Relaxed structures: P-6m2 LiPd(10-10) on R3m InSe(0001)

5 cells of LiPd(10-10) on 4 of InSe(0001), with [0001] along [1-210]; the film is strained by +0.9% and −2.5% in the plane and +0.2% along its normal. The learned potential PET-MAD placed the film on the substrate, for up to three pairs of terminations. DFT then relaxed up to 6 Å on each side of the interface, with the rest of the substrate held and the rest of the film rigid, and the same atoms of each slab alone.

The interface (24 In, 25 Li, 25 Pd and 24 Se atoms), relaxed in r2SCAN+rVV10:
98
Lattice="4.022 0 0 0 13.9326 0 0 0 48" pbc="T T F"
Se 0.005 0.006 6.598
Se 2.016 3.489 6.598
Se 0.005 6.972 6.598
Se 2.016 10.455 6.598
In 0.005 2.328 7.871
In 2.016 5.812 7.871
In 0.005 9.295 7.871
In 2.016 12.778 7.871
In 0 2.322 10.666
In 2.011 5.805 10.666
In 0 9.288 10.666
In 2.011 12.772 10.666
Se 0 0 11.937
Se 2.011 3.483 11.937
Se 0 6.966 11.937
Se 2.011 10.45 11.937
Se 0 2.322 15.041
Se 2.011 5.805 15.041
Se 0 9.288 15.041
Se 2.011 12.772 15.041
In 2.011 1.161 16.311
In 0 4.644 16.311
In 2.011 8.127 16.311
In 0 11.611 16.311
In 2.011 1.161 19.099
In 0 4.644 19.099
In 2.011 8.127 19.099
In 0 11.611 19.099
Se 0 2.322 20.369
Se 2.011 5.805 20.369
Se 0 9.288 20.369
Se 2.011 12.772 20.369
Se 2.011 1.161 23.473
Se 0 4.644 23.473
Se 2.011 8.127 23.473
Se 0 11.611 23.473
In 0.003 0.009 24.742
In 2.01 3.483 24.736
In 2.011 10.441 24.706
In 0.003 6.969 24.757
In 3.939 0.052 27.542
In 2.031 3.425 27.539
In 2.029 10.331 27.467
In 3.91 6.952 27.583
Se 0.018 11.579 28.692
Se 0.029 4.581 28.921
Se 1.916 1.13 28.967
Se 1.871 8.136 28.961
Pd 0.419 0.436 30.985
Pd 0.354 5.985 31.036
Pd 0.417 8.759 31.011
Pd 0.35 3.204 31.055
Pd 0.34 11.56 31.088
Li 2.388 1.792 31.646
Li 2.388 7.395 31.642
Li 2.38 10.145 31.601
Li 2.38 12.977 31.583
Li 2.366 4.597 31.66
Pd 0.357 1.803 33.379
Pd 0.353 4.594 33.413
Pd 0.355 7.378 33.38
Pd 0.352 10.156 33.387
Pd 0.353 12.969 33.38
Li 2.362 0.409 34.097
Li 2.366 3.192 34.102
Li 2.365 5.993 34.106
Li 2.361 8.775 34.095
Li 2.364 11.563 34.058
Pd 0.348 0.416 35.746
Pd 0.352 3.193 35.746
Pd 0.351 5.993 35.748
Pd 0.347 8.77 35.745
Pd 0.352 11.561 35.73
Li 2.361 1.806 36.546
Li 2.361 4.592 36.546
Li 2.361 7.379 36.546
Li 2.361 10.165 36.546
Li 2.361 12.952 36.546
Pd 0.352 1.808 38.121
Pd 0.352 4.594 38.121
Pd 0.352 7.381 38.121
Pd 0.352 10.167 38.121
Pd 0.352 12.954 38.121
Li 2.362 0.417 38.962
Li 2.362 3.203 38.962
Li 2.362 5.99 38.962
Li 2.362 8.776 38.962
Li 2.362 11.563 38.962
Pd 0.351 0.415 40.491
Pd 0.351 3.202 40.491
Pd 0.351 5.988 40.491
Pd 0.351 8.775 40.491
Pd 0.351 11.561 40.491
Li 2.361 1.807 41.474
Li 2.361 4.593 41.474
Li 2.361 7.38 41.474
Li 2.361 10.167 41.474
Li 2.361 12.953 41.474

The strained slab of P-6m2 LiPd(10-10) alone (25 Li and 25 Pd atoms), relaxed in r2SCAN+rVV10:
50
Lattice="4.022 0 0 0 13.9326 0 0 0 24" pbc="T T F"
Pd 0.338 0.411 6.811
Pd 0.339 3.197 6.813
Pd 0.338 5.983 6.812
Pd 0.338 8.769 6.811
Pd 0.338 11.557 6.811
Li 2.349 1.803 7.245
Li 2.35 4.591 7.248
Li 2.349 7.377 7.248
Li 2.348 10.163 7.24
Li 2.349 12.95 7.245
Pd 0.338 1.803 9.12
Pd 0.338 4.59 9.121
Pd 0.338 7.376 9.121
Pd 0.337 10.163 9.12
Pd 0.337 12.949 9.12
Li 2.348 0.409 9.76
Li 2.349 3.195 9.756
Li 2.349 5.984 9.759
Li 2.348 8.771 9.758
Li 2.348 11.555 9.759
Pd 0.338 0.409 11.451
Pd 0.338 3.196 11.451
Pd 0.338 5.982 11.451
Pd 0.338 8.769 11.451
Pd 0.337 11.555 11.451
Li 2.348 1.801 12.234
Li 2.348 4.588 12.234
Li 2.348 7.374 12.234
Li 2.348 10.161 12.234
Li 2.348 12.947 12.234
Pd 0.34 1.803 13.809
Pd 0.34 4.589 13.809
Pd 0.34 7.376 13.809
Pd 0.34 10.162 13.809
Pd 0.34 12.949 13.809
Li 2.35 0.412 14.65
Li 2.35 3.198 14.65
Li 2.35 5.985 14.65
Li 2.35 8.771 14.65
Li 2.35 11.558 14.65
Pd 0.339 0.41 16.179
Pd 0.339 3.197 16.179
Pd 0.339 5.984 16.179
Pd 0.339 8.77 16.179
Pd 0.339 11.557 16.179
Li 2.348 1.802 17.162
Li 2.348 4.589 17.162
Li 2.348 7.375 17.162
Li 2.348 10.162 17.162
Li 2.348 12.948 17.162
